Relaxed structures: ZnSe/Zn0.25Mg0.75Se on ZnSe(001)

Each layer is strained to the substrate's lattice, and an alloy is one quasirandom cell.

Bulk Zn0.25Mg0.75Se, strained in its (001) plane (12 Mg, 16 Se and 4 Zn atoms), relaxed in r2SCAN+rVV10:
32
Lattice="7.9861 0 0 0 7.9861 0 0 0 12.2779" pbc="T T T"
Zn 0.027 0.024 0.792
Mg 3.941 0.002 0.773
Mg 0.053 3.989 0.796
Mg 3.963 3.973 0.792
Se 6.029 0.008 2.223
Se 5.999 3.987 2.277
Se 1.935 0.004 2.361
Se 2.007 3.992 2.424
Zn 1.976 1.98 3.83
Mg 5.994 1.991 3.806
Zn 1.976 6.008 3.826
Mg 5.993 5.997 3.804
Se 0.043 1.998 5.319
Se 3.939 1.991 5.298
Se 0.048 5.987 5.326
Se 3.933 5.999 5.308
Mg 0.055 0.005 6.882
Mg 3.984 0.009 6.882
Mg 0.026 3.988 6.898
Mg 3.939 3.988 6.881
Se 6.012 0 8.406
Se 5.979 4.009 8.419
Se 2.015 0.042 8.495
Se 1.981 3.929 8.519
Zn 1.976 1.97 10.004
Mg 5.992 1.996 9.975
Mg 1.996 5.991 10.006
Mg 6.017 6.008 10
Se 0.051 1.95 11.529
Se 3.931 1.992 11.472
Se 4.001 5.975 11.531
Se 0.021 6.051 11.594

A superlattice of the two layers (17 Mg, 48 Se and 31 Zn atoms), relaxed in r2SCAN:
96
Lattice="7.9861 0 0 0 7.9861 0 0 0 35.3579" pbc="T T T"
Zn 0.023 4 0.625
Zn 3.966 4 0.603
Zn 0.023 7.982 0.638
Zn 3.968 7.982 0.624
Se 5.982 3.996 2.012
Se 5.985 7.985 2.025
Se 2.001 3.996 2.06
Se 2 7.984 2.072
Zn 5.989 2 3.446
Zn 2 2 3.476
Zn 2 5.987 3.48
Zn 5.989 5.987 3.45
Se 4.003 1.997 4.883
Se 7.98 1.997 4.88
Se 4.003 5.988 4.886
Se 7.98 5.988 4.883
Zn 0.001 0 6.304
Zn 4.001 0 6.304
Zn 0.001 3.992 6.303
Zn 4.001 3.992 6.303
Se 2.002 3.992 7.719
Se 5.993 3.992 7.723
Se 2.003 7.985 7.722
Se 5.993 7.985 7.727
Zn 2.008 1.998 9.143
Zn 5.993 1.998 9.143
Zn 2.008 5.986 9.143
Zn 5.993 5.986 9.143
Se 0.005 2 10.554
Se 4.001 2.004 10.57
Se 0.006 5.984 10.555
Se 4.001 5.981 10.57
Zn 0.002 -0.001 11.965
Zn 4.003 -0.001 11.977
Zn 0.002 3.992 11.98
Zn 4.003 3.992 12.009
Se 1.996 0 13.376
Se 6.001 0 13.393
Se 1.986 3.993 13.409
Se 6.011 3.993 13.426
Zn 1.98 1.98 14.81
Zn 6.011 1.978 14.832
Zn 1.978 6.007 14.81
Zn 6.012 6.007 14.833
Se 3.982 1.997 16.21
Se 3.981 5.986 16.207
Se 0.017 1.946 16.277
Se 0.017 6.05 16.276
Zn 0.026 0.007 17.785
Mg 0.027 4 17.788
Mg 3.965 3.993 17.772
Mg 3.964 7.982 17.761
Se 6.033 7.979 19.219
Se 5.984 4.001 19.276
Se 1.947 7.984 19.339
Se 1.999 3.997 19.395
Zn 1.976 1.983 20.805
Mg 5.992 1.984 20.782
Zn 1.975 6.004 20.817
Mg 5.992 6.002 20.807
Se 0.038 1.994 22.295
Se 3.939 1.989 22.279
Se 0.046 5.989 22.321
Se 3.93 5.996 22.304
Mg 0.037 0.011 23.87
Mg 3.964 0.012 23.867
Mg 0.021 3.978 23.874
Mg 3.945 3.979 23.867
Se 5.981 4.001 25.399
Se 5.994 7.984 25.387
Se 1.998 0.042 25.476
Se 1.978 3.936 25.491
Zn 1.975 1.976 26.977
Mg 5.995 1.99 26.954
Mg 1.988 5.992 26.987
Mg 6.007 6.002 26.973
Se 3.933 1.998 28.445
Se 0.049 1.954 28.502
Se 3.994 5.979 28.508
Se 0.009 6.041 28.567
Zn 0.031 0.023 30.034
Mg 3.948 0.011 30.023
Mg 3.951 3.974 30.044
Mg 0.039 3.983 30.054
Se 6.033 0.018 31.466
Se 5.985 3.982 31.532
Se 1.939 0.009 31.608
Se 1.996 3.99 31.678
Mg 5.996 6.008 33.032
Zn 1.974 1.98 33.095
Mg 5.996 1.984 33.06
Zn 1.974 6.011 33.079
Se 3.944 6.004 34.54
Se 0.039 1.992 34.584
Se 3.941 1.985 34.557
Se 0.036 5.997 34.567
